Relaxed structures: I4/mmm Ba4Sb2O(001) on P63/mmc MoTe2(0001)

5 cells of Ba4Sb2O(001) on 12 of MoTe2(0001), with [1-10] along [11-20]; the film is strained by −0.8% and −4.5% in the plane and +1.8% along its normal. The learned potential PET-MAD placed the film on the substrate, for up to three pairs of terminations. DFT then relaxed up to 6 Å on each side of the interface, with the rest of the substrate held and the rest of the film rigid, and the same atoms of each slab alone.

The interface (60 Ba, 48 Mo, 15 O, 30 Sb and 96 Te atoms), relaxed in r2SCAN+rVV10:
249
Lattice="7.0916 0 0 -3.5458 18.4246 0 0 0 67.2" pbc="T T F"
Te 1.768 1.024 6.933
Te 5.314 1.024 6.933
Te -0.005 4.094 6.933
Te 3.541 4.094 6.933
Te 1.768 7.165 6.933
Te 5.314 7.165 6.933
Te -0.005 10.236 6.933
Te 3.541 10.236 6.933
Te -1.778 13.307 6.933
Te 1.768 13.307 6.933
Te -0.005 16.378 6.933
Te 3.541 16.378 6.933
Mo -0.007 2.048 8.723
Mo 3.539 2.048 8.723
Mo 1.766 5.119 8.723
Mo 5.312 5.119 8.723
Mo -0.007 8.19 8.723
Mo 3.539 8.19 8.723
Mo -1.78 11.26 8.723
Mo 1.766 11.26 8.723
Mo -0.007 14.331 8.723
Mo 3.539 14.331 8.723
Mo -1.78 17.402 8.723
Mo 1.766 17.402 8.723
Te 1.767 1.024 10.517
Te 5.313 1.024 10.517
Te -0.006 4.094 10.517
Te 3.54 4.094 10.517
Te 1.767 7.165 10.517
Te 5.313 7.165 10.517
Te -0.006 10.236 10.517
Te 3.54 10.236 10.517
Te -1.779 13.307 10.517
Te 1.767 13.307 10.517
Te -0.006 16.377 10.517
Te 3.54 16.377 10.517
Te 0 2.047 13.995
Te 3.546 2.047 13.995
Te 1.773 5.118 13.995
Te 5.319 5.118 13.995
Te 0 8.189 13.995
Te 3.546 8.189 13.995
Te -1.773 11.259 13.995
Te 1.773 11.259 13.995
Te 0 14.33 13.995
Te 3.546 14.33 13.995
Te -1.773 17.401 13.995
Te 1.773 17.401 13.995
Mo 1.773 1.024 15.79
Mo 5.319 1.024 15.79
Mo 0 4.094 15.79
Mo 3.546 4.094 15.79
Mo 1.773 7.165 15.79
Mo 5.319 7.165 15.79
Mo 0 10.236 15.79
Mo 3.546 10.236 15.79
Mo -1.773 13.307 15.79
Mo 1.773 13.307 15.79
Mo 0 16.377 15.79
Mo 3.546 16.377 15.79
Te 0 2.047 17.585
Te 3.546 2.047 17.585
Te 1.773 5.118 17.585
Te 5.319 5.118 17.585
Te 0 8.189 17.585
Te 3.546 8.189 17.585
Te -1.773 11.259 17.585
Te 1.773 11.259 17.585
Te 0 14.33 17.585
Te 3.546 14.33 17.585
Te -1.773 17.401 17.585
Te 1.773 17.401 17.585
Te 1.773 1.024 21.114
Te 5.319 1.024 21.114
Te 0 4.094 21.114
Te 3.546 4.094 21.114
Te 1.773 7.165 21.114
Te 5.319 7.165 21.114
Te 0 10.236 21.114
Te 3.546 10.236 21.114
Te -1.773 13.307 21.114
Te 1.773 13.307 21.114
Te 0 16.377 21.114
Te 3.546 16.377 21.114
Mo 0 2.047 22.91
Mo 3.546 2.047 22.91
Mo 1.773 5.118 22.91
Mo 5.319 5.118 22.91
Mo 0 8.189 22.91
Mo 3.546 8.189 22.91
Mo -1.773 11.259 22.91
Mo 1.773 11.259 22.91
Mo 0 14.33 22.91
Mo 3.546 14.33 22.91
Mo -1.773 17.401 22.91
Mo 1.773 17.401 22.91
Te 1.773 1.024 24.705
Te 5.319 1.024 24.705
Te 0 4.094 24.705
Te 3.546 4.094 24.705
Te 1.773 7.165 24.705
Te 5.319 7.165 24.705
Te 0 10.236 24.705
Te 3.546 10.236 24.705
Te -1.773 13.307 24.705
Te 1.773 13.307 24.705
Te 0 16.377 24.705
Te 3.546 16.377 24.705
Te 0.018 8.178 28.239
Te 3.563 8.162 28.186
Te -1.753 11.258 28.168
Te 1.792 11.258 28.164
Te 3.563 14.349 28.166
Te 0.018 14.36 28.22
Te -1.76 17.417 28.239
Te 1.797 17.417 28.237
Te 3.564 2.046 28.279
Te 0.017 2.055 28.277
Te 1.788 5.099 28.255
Te 5.342 5.1 28.257
Mo 1.824 7.16 30.021
Mo 5.303 7.162 30.021
Mo 3.563 10.224 29.952
Mo 0.022 10.279 29.988
Mo -1.793 13.298 29.967
Mo 1.829 13.294 29.966
Mo 0.021 16.418 30.033
Mo 3.563 16.351 30.017
Mo 1.782 1.009 30.064
Mo 5.345 1.006 30.064
Mo 0.021 4.106 30.079
Mo 3.564 4.109 30.057
Te 0.019 14.298 31.723
Te 3.564 2.036 31.842
Te 0.018 8.225 31.75
Te 3.563 8.226 31.814
Te -1.769 11.266 31.76
Te 1.81 11.266 31.766
Te 3.563 14.302 31.803
Te -1.773 17.371 31.843
Te 1.812 17.371 31.847
Te 0.017 2.052 31.858
Te 1.792 5.147 31.862
Te 5.339 5.147 31.858
Ba 3.621 3.906 34.941
Ba 0.08 0.185 35.005
Ba 3.619 11.197 34.991
Ba 0.083 7.485 35.205
Ba 0.082 15.011 35.173
Sb 3.626 0.211 35.87
Sb 0.079 3.857 35.876
Sb 3.629 7.535 35.888
Sb 0.077 11.235 35.858
Sb 3.629 14.948 35.876
Ba 1.856 2.034 38.495
Ba 5.397 2.034 38.495
Ba 1.86 5.698 38.52
Ba 5.395 5.697 38.52
Ba -1.695 9.404 38.505
Ba 1.858 9.404 38.505
Ba -1.696 13.082 38.492
Ba 1.857 13.082 38.492
Ba -1.696 16.785 38.52
Ba 1.859 16.784 38.519
O 0.082 7.552 38.822
O 0.082 14.932 38.828
O 0.081 0.201 38.914
O 3.627 3.864 38.939
O 3.627 11.244 38.902
Sb 3.628 0.188 41.011
Sb 0.082 3.873 41.011
Sb 3.628 7.558 41.011
Sb 0.082 11.243 41.011
Sb 3.628 14.928 41.011
Ba 0.08 0.189 41.636
Ba 3.626 3.874 41.636
Ba 0.08 7.559 41.636
Ba 3.626 11.244 41.636
Ba 0.08 14.929 41.636
Ba 3.625 0.191 44.538
Ba 0.079 3.876 44.538
Ba 3.625 7.561 44.538
Ba 0.079 11.246 44.538
Ba 3.625 14.931 44.538
Sb 0.079 0.19 45.166
Sb 3.625 3.875 45.166
Sb 0.079 7.56 45.166
Sb 3.625 11.245 45.166
Sb 0.079 14.93 45.166
O 3.627 0.191 47.733
Ba 1.854 2.032 47.73
Ba 5.401 2.032 47.729
O 0.082 3.876 47.733
Ba 1.855 5.717 47.729
Ba 5.4 5.717 47.73
O 3.627 7.561 47.733
Ba -1.691 9.402 47.729
Ba 1.854 9.402 47.73
O 0.082 11.246 47.733
Ba -1.692 13.087 47.73
Ba 1.855 13.087 47.729
O 3.627 14.931 47.733
Ba -1.691 16.772 47.729
Ba 1.854 16.772 47.73
Sb 0.082 0.188 50.295
Sb 3.628 3.873 50.295
Sb 0.082 7.558 50.295
Sb 3.628 11.243 50.295
Sb 0.082 14.928 50.295
Ba 3.626 0.189 50.921
Ba 0.08 3.874 50.921
Ba 3.626 7.559 50.921
Ba 0.08 11.244 50.921
Ba 3.626 14.929 50.921
Ba 0.079 0.191 53.823
Ba 3.625 3.876 53.823
Ba 0.079 7.561 53.823
Ba 3.625 11.246 53.823
Ba 0.079 14.931 53.823
Sb 3.625 0.19 54.45
Sb 0.079 3.875 54.45
Sb 3.625 7.56 54.45
Sb 0.079 11.245 54.45
Sb 3.625 14.93 54.45
Ba 1.856 2.028 57.142
Ba 5.402 2.034 57.142
Ba 1.856 5.718 57.142
Ba 5.402 5.713 57.142
Ba -1.689 9.403 57.142
Ba 1.856 9.398 57.142
Ba -1.69 13.083 57.142
Ba 1.856 13.088 57.142
Ba -1.689 16.773 57.142
Ba 1.856 16.767 57.142
O 0.086 0.194 57.562
O 3.632 3.879 57.562
O 0.086 7.564 57.562
O 3.632 11.248 57.562
O 0.086 14.933 57.562
Sb 3.629 0.188 59.607
Sb 0.084 3.873 59.607
Sb 3.629 7.558 59.607
Sb 0.084 11.243 59.607
Sb 3.629 14.928 59.607
Ba 0.083 0.191 60.209
Ba 3.629 3.876 60.209
Ba 0.083 7.561 60.209
Ba 3.629 11.246 60.209
Ba 0.083 14.93 60.209

The strained slab of I4/mmm Ba4Sb2O(001) alone (60 Ba, 15 O and 30 Sb atoms), relaxed in r2SCAN+rVV10:
105
Lattice="7.0916 0 0 -3.5458 18.4246 0 0 0 38.4" pbc="T T F"
Ba 0.089 0.196 6.742
Ba 3.635 3.881 6.742
Ba 0.089 7.566 6.742
Ba 3.635 11.251 6.742
Ba 0.089 14.936 6.742
Sb 3.635 0.196 7.294
Sb 0.089 3.881 7.294
Sb 3.635 7.566 7.294
Sb 0.089 11.251 7.294
Sb 3.635 14.935 7.294
O 0.089 0.197 9.362
O 3.635 3.882 9.362
O 0.089 7.567 9.362
O 3.635 11.252 9.362
O 0.089 14.937 9.362
Ba 1.862 2.038 9.772
Ba 5.407 2.038 9.772
Ba 1.861 5.723 9.772
Ba 5.408 5.722 9.772
Ba -1.685 9.408 9.772
Ba 1.862 9.407 9.772
Ba -1.683 13.092 9.772
Ba 1.861 13.093 9.772
Ba -1.685 16.778 9.772
Ba 1.862 16.777 9.772
Sb 3.632 0.196 12.477
Sb 0.086 3.881 12.477
Sb 3.632 7.566 12.477
Sb 0.086 11.251 12.477
Sb 3.632 14.936 12.477
Ba 0.084 0.198 13.102
Ba 3.63 3.883 13.102
Ba 0.084 7.567 13.102
Ba 3.63 11.252 13.102
Ba 0.084 14.937 13.102
Ba 3.629 0.2 16.005
Ba 0.083 3.885 16.005
Ba 3.629 7.569 16.005
Ba 0.083 11.254 16.005
Ba 3.629 14.939 16.005
Sb 0.083 0.198 16.632
Sb 3.629 3.883 16.632
Sb 0.083 7.568 16.632
Sb 3.629 11.253 16.632
Sb 0.083 14.938 16.632
O 3.632 0.2 19.199
Ba 1.858 2.041 19.196
Ba 5.406 2.04 19.195
O 0.086 3.885 19.199
Ba 1.86 5.725 19.195
Ba 5.404 5.726 19.196
O 3.632 7.57 19.199
Ba -1.686 9.41 19.195
Ba 1.858 9.411 19.196
O 0.086 11.255 19.199
Ba -1.688 13.095 19.196
Ba 1.86 13.095 19.195
O 3.632 14.94 19.199
Ba -1.686 16.78 19.195
Ba 1.858 16.78 19.196
Sb 0.086 0.196 21.761
Sb 3.632 3.881 21.761
Sb 0.086 7.566 21.761
Sb 3.632 11.251 21.761
Sb 0.087 14.936 21.761
Ba 3.63 0.198 22.387
Ba 0.084 3.883 22.387
Ba 3.63 7.567 22.387
Ba 0.084 11.252 22.387
Ba 3.63 14.937 22.387
Ba 0.083 0.2 25.289
Ba 3.629 3.885 25.289
Ba 0.083 7.569 25.289
Ba 3.629 11.254 25.289
Ba 0.083 14.939 25.289
Sb 3.629 0.198 25.917
Sb 0.083 3.883 25.917
Sb 3.629 7.568 25.917
Sb 0.083 11.253 25.917
Sb 3.629 14.938 25.917
Ba 1.86 2.036 28.608
Ba 5.407 2.042 28.608
Ba 1.861 5.727 28.608
Ba 5.406 5.721 28.608
Ba -1.685 9.412 28.608
Ba 1.86 9.406 28.608
Ba -1.685 13.091 28.608
Ba 1.861 13.097 28.608
Ba -1.685 16.782 28.608
Ba 1.86 16.776 28.608
O 0.09 0.202 29.028
O 3.636 3.887 29.028
O 0.09 7.572 29.028
O 3.636 11.257 29.028
O 0.09 14.942 29.028
Sb 3.634 0.196 31.073
Sb 0.088 3.881 31.073
Sb 3.634 7.566 31.073
Sb 0.088 11.251 31.073
Sb 3.634 14.936 31.073
Ba 0.087 0.199 31.675
Ba 3.633 3.884 31.675
Ba 0.087 7.569 31.675
Ba 3.633 11.254 31.675
Ba 0.087 14.939 31.675
